Relaxed surfaces of Sr2Sb (I4/mmm)

Miller indices refer to the conventional cell with roughly a = 5.0 Å, c = 17.8 Å. A slab's termination, or an adsorbate's site, needn't be the most stable one. Unless it was free, the lattice is the bulk crystal's, which may come from another functional.

A (110) slab (8 Sb and 16 Sr atoms), relaxed in r2SCAN+rVV10:
24
Lattice="7.0827 0 0 -3.5413 8.8715 0 0 0 29.5653" pbc="T T F"
Sr 4.537 0 7.72
Sb 3.648 2.481 9.639
Sr 0.044 3.138 9.639
Sr 3.585 5.734 9.639
Sb 0.106 6.39 9.639
Sr 1.84 0 10.916
Sr 5.351 0 11.34
Sb 0.073 2.378 13.011
Sr 3.606 3.139 13.037
Sr 0.065 5.732 13.037
Sb 3.615 6.493 13.011
Sr 1.862 0 14.64
Sr 5.403 0 14.925
Sr 0.065 3.139 16.528
Sr 3.606 5.732 16.528
Sb 3.615 2.378 16.554
Sb 0.073 6.493 16.554
Sr 1.81 0 18.225
Sr 5.382 0 18.65
Sb 0.106 2.481 19.927
Sr 3.585 3.138 19.926
Sr 0.044 5.734 19.926
Sb 3.648 6.39 19.927
Sr 0.996 0 21.845

A (110) slab (8 Sb and 16 Sr atoms), relaxed in r2SCAN+rVV10 with the first 12 atoms held:
24
Lattice="7.0827 0 0 -3.5413 8.8715 0 0 0 27.7946" pbc="T T F"
Sb 0 2.392 11.241
Sr 3.541 3.156 11.241
Sr 0 5.715 11.241
Sb 3.541 6.479 11.241
Sr 1.771 0 13.012
Sr 5.312 0 13.012
Sb 3.541 2.392 14.783
Sr 0 3.156 14.783
Sr 3.541 5.715 14.783
Sb 0 6.479 14.783
Sr 1.771 0 16.553
Sr 5.312 0 16.553
Sr 0 3.226 7.893
Sr 3.541 5.645 7.893
Sb 3.541 2.476 7.964
Sb 0 6.395 7.964
Sr 1.839 0 9.296
Sr 5.244 0 9.296
Sr 3.541 3.204 18.156
Sr 0 5.667 18.156
Sb 0 2.348 18.322
Sb 3.541 6.524 18.322
Sr 1.71 0 20.208
Sr 5.373 0 20.208

A (101) slab (12 Sb and 24 Sr atoms), relaxed in r2SCAN+rVV10:
36
Lattice="5.0082 0 0 0 18.4363 0 0 0 29.8596" pbc="T T F"
Sr 2.504 17.899 7.252
Sr 0 2.877 8.867
Sr 2.504 12.288 9.005
Sr 2.504 8.159 9.463
Sb 2.504 15.418 9.639
Sb 0 6.001 9.658
Sr 0 17.597 9.997
Sb 0 10.844 10.624
Sb 2.504 1.532 10.698
Sr 2.504 4.791 11.697
Sr 0 14.057 11.797
Sr 0 7.895 12.324
Sr 2.504 17.085 12.541
Sr 2.504 10.858 13.294
Sr 0 1.647 13.378
Sb 0 4.857 14.314
Sb 2.504 14.067 14.371
Sr 2.504 7.17 14.86
Sr 0 16.403 15
Sb 2.504 0.28 15.546
Sb 0 9.506 15.489
Sr 2.504 3.49 16.482
Sr 0 12.715 16.566
Sr 0 6.488 17.318
Sr 2.504 15.678 17.536
Sr 2.504 9.516 18.063
Sr 0 0.345 18.163
Sb 0 3.605 19.162
Sb 2.504 12.729 19.235
Sr 2.504 5.976 19.863
Sb 0 8.155 20.221
Sb 2.504 17.572 20.202
Sr 0 15.414 20.396
Sr 0 11.285 20.855
Sr 2.504 2.259 20.993
Sr 0 5.674 22.608

A (001) slab (4 Sb and 8 Sr atoms), relaxed in r2SCAN+rVV10:
12
Lattice="5.0082 0 0 0 5.0082 0 0 0 30.5838" pbc="T T F"
Sr 0 0 7.793
Sb 2.504 2.504 8.432
Sr 2.504 0 10.841
Sr 0 2.504 10.841
Sb 2.504 2.504 13.251
Sr 0 0 14.013
Sr 2.504 2.504 16.57
Sb 0 0 17.333
Sr 2.504 0 19.743
Sr 0 2.504 19.743
Sb 0 0 22.152
Sr 2.504 2.504 22.79

A (100) slab (10 Sb and 20 Sr atoms), relaxed in r2SCAN+rVV10:
30
Lattice="5.0082 0 0 0 17.743 0 0 0 25.4164" pbc="T T F"
Sr 0 0 7.209
Sr 0 8.872 7.236
Sb 2.504 2.308 7.908
Sb 2.504 15.435 7.908
Sr 2.504 5.472 8.006
Sr 2.504 12.271 8.006
Sr 2.504 0 10.138
Sb 0 6.499 10.129
Sr 2.504 8.872 10.092
Sb 0 11.244 10.129
Sr 0 3.032 10.179
Sr 0 14.711 10.179
Sr 0 0 12.708
Sb 2.504 2.379 12.708
Sr 2.504 5.68 12.708
Sr 0 8.872 12.708
Sr 2.504 12.063 12.708
Sb 2.504 15.364 12.708
Sr 0 3.032 15.238
Sr 0 14.711 15.238
Sr 2.504 0 15.278
Sb 0 6.499 15.288
Sr 2.504 8.872 15.324
Sb 0 11.244 15.288
Sr 2.504 5.472 17.41
Sr 2.504 12.271 17.41
Sb 2.504 2.308 17.509
Sb 2.504 15.435 17.509
Sr 0 0 18.207
Sr 0 8.872 18.18
